Relaxed structures from a DFT study of Cl substituting for Mo at the metastable form of the coincidence interface of tetragonal MoSi2(110) with O-terminated α-quartz SiO2(0001)

They can include metastable forms and reference structures, such as a clean host or a free molecule. Learned potentials proposed many of the starting structures, and made any amorphous part.

A periodic cell (ClMo46O84Si129), relaxed in r2SCAN with the first 48 atoms held:
260
Lattice="13.5521 0 0 6.7438 11.755 0 -0.3492 -0.0214 22.9423" pbc="T T T"
Si 16.511 5.204 0.283
Si 14.201 8.97 0.311
Si 11.928 5.315 0.405
Si 16.348 10.415 0.366
Si 7.39 2.471 0.475
Si 7.372 5.053 0.524
Si 7.349 10.39 0.49
Si 11.913 10.464 0.505
Si 9.685 6.475 0.552
Si 2.932 2.704 0.697
Mo 14.153 3.912 0.733
Mo 16.514 7.814 0.707
Mo 9.684 11.626 0.666
Mo 9.665 3.846 0.772
Si 14.214 6.468 0.814
Mo 7.365 7.794 0.77
Mo 11.899 7.837 0.845
Mo 18.674 11.575 0.752
Mo 14.141 11.664 0.805
Si 5.2 1.276 0.875
Si 9.543 1.252 0.949
Mo 5.162 3.832 0.851
Si 5.188 6.374 0.884
Si 9.77 9.127 0.893
Si 18.676 9.068 0.992
Si 13.552 1.611 1.136
Si 11.629 4.915 20.429
Si 16.412 6.561 20.674
Si 6.897 3.696 20.789
Si 12.889 10.057 20.752
Si 10.749 0.169 20.889
Si 2.037 1.526 20.91
O 11.441 3.391 20.943
Si 7.869 8.209 20.998
O 2.691 5.187 21.535
O 13.506 8.804 21.571
O 2.252 0.127 21.681
O 7.321 2.45 21.734
O 11.479 5.898 21.707
O 16.265 7.817 21.652
O 6.627 4.956 21.784
O 17.121 10.687 21.896
O 12.354 11.065 21.929
O 11.217 1.247 22.045
O 7.086 9.258 22.014
O 1.825 2.641 22.101
O 8.364 7.029 22.054
Si 11.406 2.902 22.54
Mo 1.794 1.875 2.91
Si 8.567 3.195 2.942
Si 10.798 4.492 2.888
Si 15.303 4.52 2.928
Si 13.052 8.445 2.949
Si 8.547 11.026 2.919
Si 13.063 11.012 2.939
Si 17.54 11.023 2.917
Si 8.527 0.542 3.039
Si 4.025 0.553 2.974
Mo 6.282 1.883 3.039
Mo 10.827 1.862 3.014
Si 4.041 3.22 2.995
Si 13.04 3.299 2.957
Si 6.296 4.472 2.959
Mo 4.029 5.82 3.038
Mo 8.549 5.816 2.966
Mo 13.063 5.832 2.987
Si 6.304 7.104 3.006
Si 10.812 7.12 2.969
Si 15.345 7.136 2.953
Si 8.508 8.401 2.965
Mo 6.289 9.718 3.039
Mo 10.781 9.734 3.049
Mo 15.318 9.719 3.031
Si 13.067 0.462 3.091
Si 17.525 8.41 3.05
Si 0.663 1.247 5.235
Si 5.182 1.234 5.222
Si 9.705 1.244 5.235
Si 2.887 2.536 5.219
Si 11.931 2.543 5.245
Mo 9.684 3.843 5.236
Mo 14.195 3.836 5.216
Si 7.433 5.15 5.225
Si 11.934 5.156 5.239
Si 5.139 6.448 5.24
Si 9.655 6.438 5.211
Si 14.175 6.459 5.221
Si 9.672 9.068 5.231
Si 14.194 9.083 5.222
Mo 9.644 11.697 5.232
Si 7.426 2.537 5.26
Mo 5.158 3.845 5.255
Si 2.891 5.16 5.261
Mo 7.413 7.75 5.254
Mo 11.929 7.757 5.251
Mo 16.438 7.75 5.272
Si 5.154 9.065 5.252
Si 7.408 10.355 5.256
Si 11.928 10.371 5.269
Si 16.422 10.366 5.253
Mo 14.165 11.69 5.259
Mo 18.696 11.682 5.255
Mo 15.346 9.765 7.449
Si 4.032 0.558 7.458
Si 8.557 0.585 7.507
Si 13.049 0.581 7.493
Mo 1.762 1.891 7.474
Mo 6.299 1.88 7.506
Mo 10.805 1.906 7.496
Si 4.039 3.204 7.489
Si 8.572 3.192 7.543
Si 13.051 3.178 7.545
Si 6.279 4.488 7.516
Si 15.315 4.497 7.544
Mo 4.015 5.814 7.507
Mo 8.543 5.777 7.505
Mo 13.067 5.771 7.5
Si 6.286 7.094 7.525
Si 10.808 7.097 7.494
Si 15.29 7.163 7.544
Si 8.536 8.389 7.508
Si 13.061 8.421 7.494
Si 17.557 8.422 7.542
Mo 6.286 9.69 7.472
Mo 10.774 9.717 7.486
Si 8.507 11.014 7.498
Si 17.586 11.04 7.504
Si 10.803 4.469 7.559
Si 13.057 10.992 7.58
Mo 5.133 3.847 9.649
Si 0.586 1.24 9.705
Si 5.098 1.248 9.667
Si 2.914 2.446 9.669
Si 9.727 6.427 9.711
Mo 7.448 7.704 9.727
Mo 11.944 7.734 9.692
Si 7.346 10.314 9.741
Si 16.469 10.452 9.694
Mo 9.543 11.668 9.672
Mo 18.717 11.72 9.657
Si 9.783 1.247 9.782
Si 7.361 2.522 9.781
Mo 9.718 3.835 9.822
Mo 14.286 3.781 9.81
Si 12.019 5.026 9.772
Si 7.454 5.095 9.752
Si 2.947 5.228 9.785
Si 14.183 6.34 9.759
Si 5.084 6.485 9.784
Mo 16.393 7.842 9.763
Si 9.689 9.013 9.76
Si 5.213 9.111 9.763
Si 11.722 10.414 9.815
Mo 14.095 11.704 9.764
Cl 14.086 9.122 10.613
Mo 11.965 2.443 10.8
Si 15.528 3.88 11.911
Si 7.56 6.739 11.948
Si 8.873 11.288 11.926
Si 6.7 0.569 11.98
O 9.923 3.68 11.971
Si 12.184 7.464 12.049
Si 16.719 8.72 12.005
O 3.426 3.192 12.382
O 5.352 1.296 12.564
O 12.456 1.898 12.603
O 7.518 11.696 12.747
O 8.65 5.865 12.793
O 18.158 8.812 12.783
O 9.543 10.129 12.838
O 6.214 6.65 12.905
O 13.472 6.886 12.851
O 15.735 9.597 12.963
O 15.192 4.84 13.176
O 11.194 8.001 13.207
O 7.532 0.121 13.298
Si 9.321 4.432 13.257
Si 4.417 2.353 13.381
Si 13.319 0.927 13.572
Si 5.471 7.827 13.738
Si 14.261 5.948 13.908
Si 10.384 9.235 13.869
O 8.133 3.59 14.049
Si 15.164 10.7 13.991
O 5.449 3.337 14.136
O 10.515 4.783 14.314
O 3.432 1.529 14.368
O 6.64 8.717 14.414
O 12.297 0.045 14.473
O 11.485 10.209 14.535
O 14.316 1.77 14.552
O 16.403 11.401 14.717
O 13.146 5.193 14.783
O 15.281 6.875 14.757
O 4.429 7.16 14.772
O 9.325 8.561 14.867
Si 6.818 3.505 15.009
O 14.142 9.963 14.999
Si 2.165 1.752 15.371
Si 11.66 5.049 15.419
Si 7.84 8.631 15.496
Si 17.789 11.678 15.49
Si 12.669 10.163 15.643
Si 16.632 6.989 15.652
O 6.637 4.883 15.833
O 6.908 2.248 16.044
O 2.322 3.194 16.055
O 11.325 6.429 16.204
O 10.836 1.312 16.277
O 7.638 7.3 16.348
O 11.758 3.8 16.437
O 7.77 9.95 16.395
O 12.608 11.566 16.423
O 2.221 0.559 16.459
O 3.264 5.634 16.496
O 18.048 10.446 16.515
O 16.474 8.292 16.596
O 12.395 8.886 16.568
Si 7.186 5.893 16.963
Si 6.464 1.129 17.138
Si 2.584 4.333 17.164
Si 11.217 2.526 17.261
Si 11.857 7.532 17.259
Si 8.399 11.081 17.342
Si 17.254 9.407 17.481
O 8.511 5.232 17.599
O 14.702 4.759 17.774
O 7.8 0.678 17.95
O 5.997 6.213 18.012
O 13.128 6.932 18.048
O 5.28 1.688 18.098
O 9.889 2.994 18.061
O 10.606 7.979 18.195
O 9.6 10.464 18.242
O 7.159 11.587 18.227
O 12.376 1.995 18.261
O 3.61 3.763 18.261
O 16.142 10.254 18.313
O 4.803 8.635 18.395
Si 9.25 4.335 18.707
Si 14.059 5.844 18.793
Si 15.224 11.408 19.003
Si 13.135 0.865 19.13
Si 4.429 2.652 19.094
Si 5.448 7.302 19.084
Si 10.237 9.255 19.124
O 10.461 5.21 19.342
O 15.277 6.608 19.513
O 8.127 3.949 19.788
O 13.106 5.039 19.807
O 11.611 9.713 19.826
O 14.029 10.735 19.841
O 18.787 11.725 19.946
O 9.461 0.514 19.984
O 3.336 1.833 19.975
O 5.509 3.399 20.026
O 4.325 6.579 19.97
O 6.755 7.716 19.957
O 0.65 1.597 20.088
O 9.138 8.814 20.232

A periodic cell (ClMo46O84Si129), relaxed in r2SCAN with the first 48 atoms held:
260
Lattice="13.5521 0 0 6.7438 11.755 0 -0.3492 -0.0214 22.9423" pbc="T T T"
Si 16.511 5.204 0.283
Si 14.201 8.97 0.311
Si 11.928 5.315 0.405
Si 16.348 10.415 0.366
Si 7.39 2.471 0.475
Si 7.372 5.053 0.524
Si 7.349 10.39 0.49
Si 11.913 10.464 0.505
Si 9.685 6.475 0.552
Si 2.932 2.704 0.697
Mo 14.153 3.912 0.733
Mo 16.514 7.814 0.707
Mo 9.684 11.626 0.666
Mo 9.665 3.846 0.772
Si 14.214 6.468 0.814
Mo 7.365 7.794 0.77
Mo 11.899 7.837 0.845
Mo 18.674 11.575 0.752
Mo 14.141 11.664 0.805
Si 5.2 1.276 0.875
Si 9.543 1.252 0.949
Mo 5.162 3.832 0.851
Si 5.188 6.374 0.884
Si 9.77 9.127 0.893
Si 18.676 9.068 0.992
Si 13.552 1.611 1.136
Si 11.629 4.915 20.429
Si 16.412 6.561 20.674
Si 6.897 3.696 20.789
Si 12.889 10.057 20.752
Si 10.749 0.169 20.889
Si 2.037 1.526 20.91
O 11.441 3.391 20.943
Si 7.869 8.209 20.998
O 2.691 5.187 21.535
O 13.506 8.804 21.571
O 2.252 0.127 21.681
O 7.321 2.45 21.734
O 11.479 5.898 21.707
O 16.265 7.817 21.652
O 6.627 4.956 21.784
O 17.121 10.687 21.896
O 12.354 11.065 21.929
O 11.217 1.247 22.045
O 7.086 9.258 22.014
O 1.825 2.641 22.101
O 8.364 7.029 22.054
Si 11.406 2.902 22.54
Mo 1.793 1.878 2.919
Si 8.572 3.198 2.944
Si 10.8 4.495 2.89
Si 15.302 4.525 2.926
Si 15.347 7.143 2.943
Si 13.057 8.45 2.942
Si 8.544 11.032 2.915
Si 13.066 11.016 2.931
Si 17.542 11.03 2.919
Si 8.527 0.549 3.039
Si 4.023 0.558 2.97
Mo 6.284 1.884 3.045
Mo 10.826 1.867 3.018
Si 4.043 3.223 2.992
Si 13.043 3.303 2.954
Si 6.298 4.475 2.956
Mo 4.03 5.827 3.042
Mo 8.55 5.823 2.974
Mo 13.069 5.837 2.994
Si 6.307 7.111 3.003
Si 10.817 7.126 2.971
Si 8.507 8.404 2.96
Si 17.527 8.417 3.047
Mo 6.291 9.721 3.042
Mo 10.781 9.741 3.049
Si 13.061 0.468 3.102
Mo 15.322 9.727 3.052
Si 5.18 1.242 5.216
Si 9.712 1.247 5.237
Si 2.881 2.542 5.213
Si 11.946 2.553 5.247
Mo 9.691 3.847 5.248
Mo 14.202 3.848 5.226
Si 2.896 5.164 5.246
Si 7.443 5.153 5.221
Si 11.942 5.164 5.24
Si 9.659 6.439 5.209
Si 5.143 6.456 5.228
Si 14.172 6.468 5.215
Si 5.158 9.09 5.247
Si 9.674 9.076 5.218
Si 14.195 9.09 5.224
Si 11.924 10.373 5.25
Mo 9.642 11.705 5.239
Si 0.656 1.258 5.256
Si 7.432 2.544 5.263
Mo 5.16 3.85 5.258
Mo 7.409 7.77 5.275
Mo 11.931 7.768 5.251
Mo 16.442 7.776 5.28
Si 7.402 10.368 5.255
Si 16.428 10.387 5.266
Mo 14.179 11.69 5.28
Mo 18.701 11.685 5.272
Si 4.015 0.575 7.457
Si 8.556 0.621 7.525
Si 13.036 0.57 7.523
Mo 1.741 1.893 7.511
Mo 6.283 1.887 7.511
Mo 10.816 1.922 7.475
Si 4.034 3.217 7.481
Si 6.289 4.488 7.503
Si 15.33 4.518 7.521
Mo 4.03 5.828 7.49
Mo 8.564 5.775 7.507
Mo 13.075 5.816 7.516
Si 6.297 7.086 7.512
Si 10.819 7.102 7.462
Si 15.324 7.152 7.494
Si 8.557 8.385 7.498
Si 13.083 8.442 7.527
Si 17.572 8.438 7.482
Mo 6.278 9.713 7.528
Mo 10.782 9.716 7.482
Si 8.514 11.041 7.477
Si 13.025 11.04 7.505
Si 8.581 3.188 7.573
Si 13.05 3.203 7.588
Si 10.823 4.474 7.568
Mo 15.294 9.739 7.572
Si 17.618 11.074 7.615
Mo 5.131 3.842 9.63
Si 10.466 0.988 9.744
Si 5.072 1.265 9.674
Si 2.906 2.482 9.673
Si 9.732 6.356 9.71
Si 14.245 6.522 9.699
Mo 7.494 7.628 9.702
Mo 11.998 7.783 9.717
Mo 16.469 7.897 9.734
Si 7.543 10.139 9.701
Si 11.824 10.402 9.733
Si 16.294 10.495 9.727
Mo 9.532 11.655 9.689
Mo 14.032 11.686 9.728
Si 14.145 1.374 9.753
Si 7.338 2.565 9.804
Mo 9.734 3.82 9.841
Mo 14.341 3.921 9.789
Si 7.477 5.051 9.752
Si 12.061 5.086 9.818
Si 2.976 5.261 9.772
Si 5.148 6.385 9.767
Si 5.279 8.886 9.767
Si 9.757 8.979 9.768
Mo 14.131 9.17 10.434
Mo 12.06 2.536 10.826
Cl 19.259 10.438 11.36
Si 6.673 0.572 11.945
Si 15.547 3.922 11.907
O 9.857 3.678 11.954
Si 7.508 6.761 11.954
Si 16.579 8.624 12.005
Si 8.928 11.353 11.973
Si 12.325 7.599 12.064
O 3.428 3.195 12.37
O 5.315 1.252 12.57
O 12.52 1.969 12.622
O 15.422 9.621 12.674
O 8.541 5.84 12.821
O 9.559 10.13 12.818
O 0.929 0.108 12.87
O 6.121 6.716 12.862
O 13.555 6.909 12.879
O 17.768 8.65 13.107
O 15.204 4.812 13.22
O 11.267 8.052 13.209
O 7.6 0.264 13.252
Si 9.276 4.429 13.254
Si 4.402 2.342 13.375
Si 13.357 1.016 13.632
Si 5.367 7.76 13.842
Si 14.287 5.935 13.943
Si 10.354 9.213 13.865
Si 15.102 10.723 13.87
O 5.448 3.311 14.128
O 8.134 3.559 14.076
O 10.502 4.804 14.267
O 3.393 1.536 14.358
O 6.525 8.725 14.439
O 12.31 0.085 14.459
O 16.463 11.206 14.563
O 14.272 1.861 14.68
O 9.232 8.465 14.737
O 11.357 10.204 14.651
O 13.137 5.205 14.791
O 15.337 6.841 14.783
O 14.056 10.009 14.865
Si 6.809 3.469 15.018
O 4.522 6.971 14.962
Si 2.168 1.782 15.409
Si 11.638 5.028 15.393
Si 17.77 11.644 15.425
Si 7.791 8.612 15.455
Si 12.636 10.138 15.644
Si 16.649 6.959 15.738
O 6.63 4.838 15.856
O 6.884 2.198 16.035
O 2.402 3.219 16.077
O 10.714 1.275 16.203
O 11.302 6.387 16.216
O 7.593 7.289 16.324
O 7.829 9.95 16.331
O 11.721 3.735 16.359
O 2.227 0.581 16.489
O 12.473 8.812 16.525
O 18.055 10.461 16.498
O 12.618 11.51 16.477
O 16.475 8.332 16.57
O 3.2 5.675 16.683
Si 7.175 5.879 16.962
Si 6.459 1.1 17.154
Si 11.17 2.471 17.199
Si 2.568 4.311 17.244
Si 11.873 7.495 17.248
Si 8.408 11.069 17.327
Si 17.268 9.422 17.473
O 8.516 5.242 17.594
O 14.659 4.664 17.831
O 7.807 0.679 17.958
O 9.879 2.984 18.035
O 5.999 6.197 18.024
O 13.131 6.878 18.041
O 5.277 1.669 18.107
O 12.344 1.913 18.175
O 10.633 7.986 18.173
O 9.604 10.45 18.231
O 7.15 11.533 18.213
O 3.597 3.741 18.328
O 16.16 10.265 18.314
O 4.813 8.63 18.372
Si 9.251 4.327 18.695
Si 14.061 5.81 18.812
Si 15.23 11.407 19.009
Si 13.135 0.84 19.098
Si 4.437 2.624 19.12
Si 5.45 7.301 19.082
Si 10.244 9.247 19.118
O 10.474 5.194 19.324
O 15.289 6.588 19.497
O 8.128 3.947 19.78
O 11.613 9.713 19.823
O 14.033 10.728 19.839
O 13.118 5.038 19.852
O 18.79 11.726 19.947
O 9.461 0.519 19.988
O 0.667 1.588 20.038
O 3.358 1.798 20.002
O 5.515 3.385 20.032
O 4.327 6.591 19.973
O 6.756 7.723 19.953
O 9.143 8.797 20.221

A periodic cell (Mo47O84Si129), relaxed in r2SCAN with the first 48 atoms held:
260
Lattice="13.5521 0 0 6.7438 11.755 0 -0.3492 -0.0214 22.9423" pbc="T T T"
Si 16.511 5.204 0.283
Si 14.201 8.97 0.311
Si 11.928 5.315 0.405
Si 16.348 10.415 0.366
Si 7.39 2.471 0.475
Si 7.372 5.053 0.524
Si 7.349 10.39 0.49
Si 11.913 10.464 0.505
Si 9.685 6.475 0.552
Si 2.932 2.704 0.697
Mo 14.153 3.912 0.733
Mo 16.514 7.814 0.707
Mo 9.684 11.626 0.666
Mo 9.665 3.846 0.772
Si 14.214 6.468 0.814
Mo 7.365 7.794 0.77
Mo 11.899 7.837 0.845
Mo 18.674 11.575 0.752
Mo 14.141 11.664 0.805
Si 5.2 1.276 0.875
Si 9.543 1.252 0.949
Mo 5.162 3.832 0.851
Si 5.188 6.374 0.884
Si 9.77 9.127 0.893
Si 18.676 9.068 0.992
Si 13.552 1.611 1.136
Si 11.629 4.915 20.429
Si 16.412 6.561 20.674
Si 6.897 3.696 20.789
Si 12.889 10.057 20.752
Si 10.749 0.169 20.889
Si 2.037 1.526 20.91
O 11.441 3.391 20.943
Si 7.869 8.209 20.998
O 2.691 5.187 21.535
O 13.506 8.804 21.571
O 2.252 0.127 21.681
O 7.321 2.45 21.734
O 11.479 5.898 21.707
O 16.265 7.817 21.652
O 6.627 4.956 21.784
O 17.121 10.687 21.896
O 12.354 11.065 21.929
O 11.217 1.247 22.045
O 7.086 9.258 22.014
O 1.825 2.641 22.101
O 8.364 7.029 22.054
Si 11.406 2.902 22.54
Mo 1.794 1.876 2.913
Si 8.57 3.197 2.945
Si 10.799 4.492 2.892
Si 15.303 4.523 2.921
Si 15.343 7.14 2.948
Si 13.055 8.447 2.945
Si 8.545 11.03 2.916
Si 13.064 11.013 2.93
Si 17.541 11.025 2.92
Si 8.525 0.544 3.036
Si 4.024 0.556 2.972
Mo 6.285 1.882 3.044
Mo 10.828 1.864 3.016
Si 4.043 3.22 2.993
Si 13.039 3.299 2.956
Si 6.298 4.472 2.957
Mo 4.028 5.823 3.039
Mo 8.55 5.818 2.966
Mo 13.066 5.834 2.992
Si 6.304 7.107 3
Si 10.816 7.123 2.971
Si 8.509 8.402 2.96
Si 17.525 8.413 3.045
Mo 6.29 9.72 3.039
Mo 10.783 9.738 3.047
Mo 15.317 9.722 3.042
Si 13.062 0.465 3.095
Si 0.664 1.249 5.234
Si 5.184 1.238 5.218
Si 9.704 1.245 5.213
Si 2.888 2.538 5.216
Mo 14.198 3.842 5.215
Mo 9.686 3.85 5.248
Si 2.891 5.158 5.248
Si 7.44 5.152 5.22
Si 11.934 5.163 5.239
Si 9.657 6.439 5.208
Si 5.142 6.45 5.228
Si 14.165 6.458 5.225
Mo 7.413 7.755 5.249
Mo 11.93 7.763 5.249
Si 5.157 9.071 5.246
Si 9.672 9.072 5.218
Si 14.194 9.087 5.227
Si 16.426 10.373 5.247
Mo 9.645 11.702 5.232
Si 7.436 2.545 5.276
Si 11.929 2.546 5.272
Mo 5.162 3.846 5.253
Mo 16.435 7.769 5.274
Si 7.408 10.357 5.257
Si 11.924 10.372 5.251
Mo 14.183 11.687 5.279
Mo 18.694 11.678 5.265
Si 13.065 0.548 7.504
Si 4.029 0.577 7.454
Si 8.571 0.61 7.527
Mo 1.77 1.893 7.481
Mo 6.293 1.895 7.512
Mo 10.838 1.907 7.47
Si 4.036 3.212 7.479
Si 13.081 3.216 7.502
Si 6.289 4.491 7.5
Si 15.321 4.495 7.543
Mo 4.018 5.818 7.482
Mo 8.547 5.799 7.504
Mo 13.06 5.795 7.54
Si 6.284 7.097 7.505
Si 10.812 7.113 7.462
Si 15.308 7.13 7.482
Si 8.54 8.4 7.494
Si 13.083 8.442 7.522
Si 17.573 8.423 7.505
Mo 6.28 9.691 7.473
Mo 10.778 9.723 7.473
Si 8.525 11.015 7.503
Si 13.034 11.032 7.51
Si 8.595 3.171 7.617
Si 10.8 4.496 7.587
Mo 15.288 9.715 7.565
Si 17.567 11.055 7.554
Si 11.949 2.368 9.632
Mo 5.123 3.863 9.626
Si 0.662 1.213 9.712
Si 5.081 1.279 9.678
Si 2.909 2.49 9.672
Si 7.407 5.122 9.74
Si 5.114 6.443 9.745
Si 9.698 6.461 9.683
Si 14.235 6.527 9.701
Mo 7.446 7.713 9.712
Mo 11.986 7.828 9.697
Mo 16.429 7.829 9.713
Si 5.191 9.036 9.748
Si 7.349 10.318 9.739
Si 11.846 10.415 9.747
Si 16.381 10.563 9.737
Mo 18.737 11.592 9.678
Mo 9.589 11.659 9.684
Mo 14.04 11.672 9.717
Mo 14.267 3.831 9.813
Mo 9.688 3.919 9.844
Si 2.953 5.222 9.771
Si 9.701 9.054 9.752
Si 7.348 2.608 9.852
Si 12.026 5.298 10.053
Mo 14.181 9.186 10.393
Mo 11.819 3.41 11.658
Si 6.693 0.68 11.905
Si 15.464 3.906 11.926
Si 16.636 8.739 11.912
Si 8.824 11.426 11.934
O 9.845 3.825 12.033
Si 7.47 6.852 11.953
Si 12.259 7.664 12.036
O 3.324 3.172 12.441
O 5.346 1.351 12.571
O 15.444 9.659 12.648
O 0.715 0.218 12.673
O 8.508 5.955 12.859
O 6.101 6.811 12.876
O 13.457 7.005 12.919
O 17.922 8.909 12.913
O 9.381 10.282 12.94
O 12.598 2.296 13.067
O 11.174 8.195 13.114
O 7.631 0.336 13.204
O 15.168 4.919 13.166
Si 9.192 4.566 13.346
Si 4.38 2.369 13.4
Si 13.339 1.039 13.741
Si 5.34 7.921 13.778
Si 15.071 10.763 13.826
Si 14.223 5.993 13.921
Si 10.261 9.3 13.858
O 8.062 3.631 14.064
O 5.384 3.385 14.162
O 10.435 4.857 14.343
O 12.24 0.056 14.427
O 3.462 1.498 14.416
O 6.499 8.804 14.484
O 16.394 11.216 14.609
O 13.086 5.177 14.716
O 9.193 8.45 14.712
O 11.271 10.245 14.688
O 15.216 6.88 14.838
O 4.365 7.162 14.808
O 13.969 10.04 14.755
O 0.81 1.585 14.867
Si 6.748 3.545 15.038
Si 11.633 5.05 15.42
Si 17.728 11.641 15.433
Si 2.276 1.728 15.509
Si 7.782 8.675 15.47
Si 12.598 10.186 15.613
Si 16.581 7.012 15.707
O 6.622 4.941 15.838
O 6.865 2.286 16.062
O 2.421 3.23 16.057
O 10.715 1.285 16.209
O 11.35 6.426 16.216
O 7.909 10.054 16.279
O 11.72 3.754 16.375
O 7.575 7.389 16.398
O 12.64 11.569 16.427
O 12.473 8.875 16.53
O 18.023 10.455 16.5
O 3.251 5.685 16.579
O 16.418 8.332 16.621
O 2.422 0.625 16.676
Si 7.173 5.945 16.979
Si 6.453 1.145 17.15
Si 11.163 2.482 17.206
Si 2.598 4.35 17.2
Si 11.903 7.543 17.248
Si 8.457 11.101 17.371
Si 17.235 9.431 17.49
O 8.509 5.279 17.592
O 14.688 4.728 17.777
O 7.794 0.715 17.964
O 9.862 3.006 18.02
O 5.984 6.216 18.034
O 13.163 6.934 18.039
O 5.261 1.688 18.102
O 12.33 1.929 18.19
O 10.645 7.982 18.173
O 7.151 11.559 18.192
O 3.609 3.785 18.309
O 16.141 10.293 18.324
O 9.586 10.421 18.298
O 4.789 8.646 18.387
Si 9.24 4.347 18.69
Si 14.067 5.832 18.793
Si 15.215 11.439 19.016
Si 13.13 0.847 19.098
Si 4.425 2.652 19.111
Si 5.439 7.321 19.091
Si 10.254 9.219 19.143
O 10.462 5.199 19.334
O 15.292 6.592 19.499
O 8.113 3.953 19.765
O 13.104 5.043 19.805
O 11.624 9.694 19.827
O 14.021 10.752 19.841
O 6.755 7.747 19.944
O 18.785 11.723 19.939
O 9.458 0.536 19.997
O 0.659 1.585 20.047
O 3.341 1.825 19.986
O 5.508 3.391 20.037
O 4.33 6.596 19.984
O 9.169 8.759 20.249
